Relaxed surfaces of ReP3 (Pnma)

Miller indices refer to the conventional cell with roughly a = 15.5 Å, b = 3.1 Å, c = 5.2 Å. A slab's termination, or an adsorbate's site, needn't be the most stable one. Unless it was free, the lattice is the bulk crystal's, which may come from another functional.

A (011) slab (48 P and 16 Re atoms), relaxed in r2SCAN:
64
Lattice="6.018 0 0 0 15.3849 0 0 0 24.0214" pbc="T T F"
P 0.78 10.886 7.482
P 3.789 12.191 7.482
P 4.629 0.242 7.628
P 1.62 7.451 7.628
P 1.624 1.843 7.679
P 4.633 5.85 7.679
Re 4.615 10.085 7.946
Re 1.606 12.993 7.946
P 5.506 7.842 8.103
P 2.384 9.443 8.069
P 5.393 13.635 8.069
P 2.497 15.236 8.103
Re 5.441 2.241 8.435
Re 2.432 5.452 8.435
P 3.221 3.135 8.576
P 0.212 4.557 8.576
P 5.19 10.872 10.004
P 2.181 12.205 10.004
P 2.938 0.211 10.315
P 5.947 7.481 10.315
P 0.067 1.807 10.506
P 3.076 5.885 10.506
Re 2.946 9.971 10.46
Re 5.955 13.106 10.46
Re 3.807 2.29 10.937
Re 0.798 5.403 10.937
P 3.863 7.896 10.946
P 0.704 9.472 10.889
P 3.713 13.605 10.889
P 0.854 15.181 10.946
P 1.608 3.164 11.405
P 4.617 4.529 11.405
P 3.564 10.856 12.616
P 0.555 12.221 12.616
P 1.309 0.204 13.075
P 4.469 1.78 13.133
P 1.46 5.913 13.133
P 4.318 7.489 13.075
Re 1.366 9.982 13.084
Re 4.375 13.095 13.084
P 5.106 9.499 13.515
P 2.097 13.578 13.515
Re 2.227 2.279 13.561
Re 5.236 5.414 13.561
P 2.234 7.904 13.706
P 5.243 15.173 13.706
P 6.001 3.18 14.017
P 2.992 4.513 14.017
P 1.951 10.828 15.446
P 4.96 12.25 15.446
Re 5.749 9.933 15.586
Re 2.74 13.144 15.586
P 5.684 0.149 15.918
P 2.675 7.543 15.918
P 2.789 1.75 15.953
P 5.798 5.942 15.953
Re 0.557 2.392 16.075
Re 3.566 5.3 16.075
P 3.549 9.535 16.342
P 0.54 13.542 16.342
P 0.543 7.934 16.394
P 3.552 15.143 16.394
P 4.393 3.194 16.539
P 1.384 4.499 16.539

A (301) slab (36 P and 12 Re atoms), relaxed in r2SCAN:
48
Lattice="3.1468 0 0 0 21.7606 0 0 0 26.1166" pbc="T T F"
P 0.787 19.854 7.546
P 2.36 1.406 8.286
P 2.36 6.908 8.553
Re 0.787 3.115 8.715
P 2.36 13.615 9.022
P 0.787 17.447 9.043
Re 2.36 20.929 9.023
P 0.787 9.915 9.096
P 2.36 4.811 9.375
P 0.787 7.709 9.899
P 2.36 18.684 9.917
Re 0.787 15.172 9.962
Re 2.36 11.424 10.207
P 0.787 0.033 10.598
P 0.787 2.288 10.834
P 0.787 13.061 11.009
P 2.36 5.087 11.614
P 2.36 15.781 11.715
P 2.36 17.993 11.988
Re 0.787 6.902 12.134
P 2.36 10.555 12.334
Re 2.36 2.904 12.599
P 0.787 21.065 12.698
P 2.36 8.43 12.912
P 0.787 13.336 13.205
P 2.36 0.701 13.419
Re 0.787 18.863 13.518
P 0.787 11.211 13.783
Re 2.36 14.865 13.982
P 0.787 3.774 14.129
P 0.787 5.986 14.401
P 0.787 16.68 14.502
P 2.36 8.706 15.108
P 2.36 19.479 15.282
P 2.36 21.734 15.519
Re 0.787 10.343 15.91
P 0.787 3.082 16.2
Re 2.36 6.595 16.154
P 2.36 14.058 16.218
P 0.787 16.955 16.742
P 2.36 11.852 17.021
Re 0.787 0.838 17.094
P 2.36 4.32 17.074
P 0.787 8.152 17.095
Re 2.36 18.652 17.402
P 0.787 14.859 17.564
P 0.787 20.361 17.831
P 2.36 1.913 18.57

A (100) slab (12 P and 4 Re atoms), relaxed in r2SCAN with the first 6 atoms held:
16
Lattice="3.1468 0 0 0 5.1298 0 0 0 28.2894" pbc="T T F"
P 0.787 5.021 11.972
Re 2.36 3.337 12.84
P 0.787 1.657 13.337
P 2.36 4.378 14.952
P 0.787 0.751 15.349
P 2.36 3.473 16.964
P 2.36 3.301 7.208
P 0.787 1.879 7.641
P 2.36 4.215 9.24
Re 0.787 0.77 9.749
P 2.36 2.439 10.631
Re 0.787 1.789 17.445
P 2.36 0.131 18.342
P 0.787 2.691 19.685
Re 2.36 4.4 20.414
P 0.787 0.876 21.105

A (201) slab (72 P and 24 Re atoms), relaxed in r2SCAN:
96
Lattice="6.2935 0 0 0 18.492 0 0 0 26.8216" pbc="T T F"
P 1.249 6.12 7.546
P 3.484 6.113 7.535
P 3.87 8.216 7.57
P 0.779 18.441 7.586
P 3.946 18.42 7.584
P 2.377 12.123 7.706
P 5.501 12.102 7.713
P 0.869 8.182 7.839
Re 5.473 9.653 8.494
Re 2.412 9.791 8.508
P 0.791 15.831 8.582
P 3.94 15.832 8.574
P 2.365 3.019 8.884
P 5.508 3.067 8.954
Re 0.782 13.417 8.985
Re 3.952 13.437 9.006
Re 2.368 0.727 9.242
Re 5.511 0.733 9.268
Re 0.845 4.691 9.583
Re 3.88 4.694 9.588
P 0.774 11.149 9.612
P 3.964 11.186 9.64
P 2.368 16.847 9.697
P 5.51 16.86 9.698
P 5.5 8.34 10.432
P 2.372 8.389 10.436
P 2.362 6.103 10.734
P 5.509 6.068 10.689
P 2.365 13.653 10.824
P 5.516 13.669 10.834
P 0.796 1.238 10.957
P 3.933 1.243 10.961
P 0.804 3.399 11.607
P 3.925 3.405 11.608
P 2.368 15.748 11.589
P 5.511 15.761 11.589
P 0.784 10.962 11.783
P 3.952 10.958 11.8
P 0.788 8.773 11.926
P 3.939 8.769 11.935
Re 2.368 12.316 12.849
P 0.795 0.102 12.878
P 3.936 0.103 12.886
P 5.512 5.937 12.948
Re 5.514 12.332 12.86
P 2.363 5.938 12.968
Re 0.795 16.274 13.275
Re 3.937 16.27 13.286
Re 2.362 3.627 13.478
Re 5.514 3.631 13.467
P 0.795 13.962 13.785
P 3.939 13.964 13.806
P 2.363 1.307 13.876
P 5.515 1.306 13.868
Re 0.79 7.585 13.904
Re 3.937 7.568 13.894
P 2.37 11.128 14.828
P 5.513 11.132 14.819
P 2.374 8.938 14.971
P 5.499 8.942 14.954
P 2.354 16.501 15.146
P 5.526 16.496 15.146
P 3.94 4.139 15.164
P 0.79 4.152 15.165
P 2.361 0.17 15.797
P 5.519 0.165 15.793
P 0.793 6.248 15.93
P 3.935 6.232 15.919
P 0.796 13.797 16.019
P 3.942 13.833 16.065
P 0.786 11.512 16.318
P 3.951 11.56 16.322
P 3.941 3.041 17.056
P 0.79 3.053 17.056
P 5.488 8.714 17.114
P 2.384 8.751 17.142
Re 2.312 15.21 17.171
Re 5.572 15.207 17.166
Re 0.79 0.681 17.511
Re 3.94 0.676 17.486
Re 5.5 6.464 17.748
Re 2.376 6.483 17.768
P 3.943 16.833 17.799
P 0.793 16.882 17.87
P 2.367 4.069 18.172
P 5.511 4.068 18.18
Re 0.746 10.11 18.245
Re 3.978 10.247 18.259
P 2.289 11.719 18.915
P 0.781 7.778 19.047
P 3.95 7.799 19.041
P 2.379 1.459 19.167
P 5.506 1.48 19.17
P 5.581 11.685 19.184
P 1.908 13.781 19.207
P 5.967 13.788 19.219
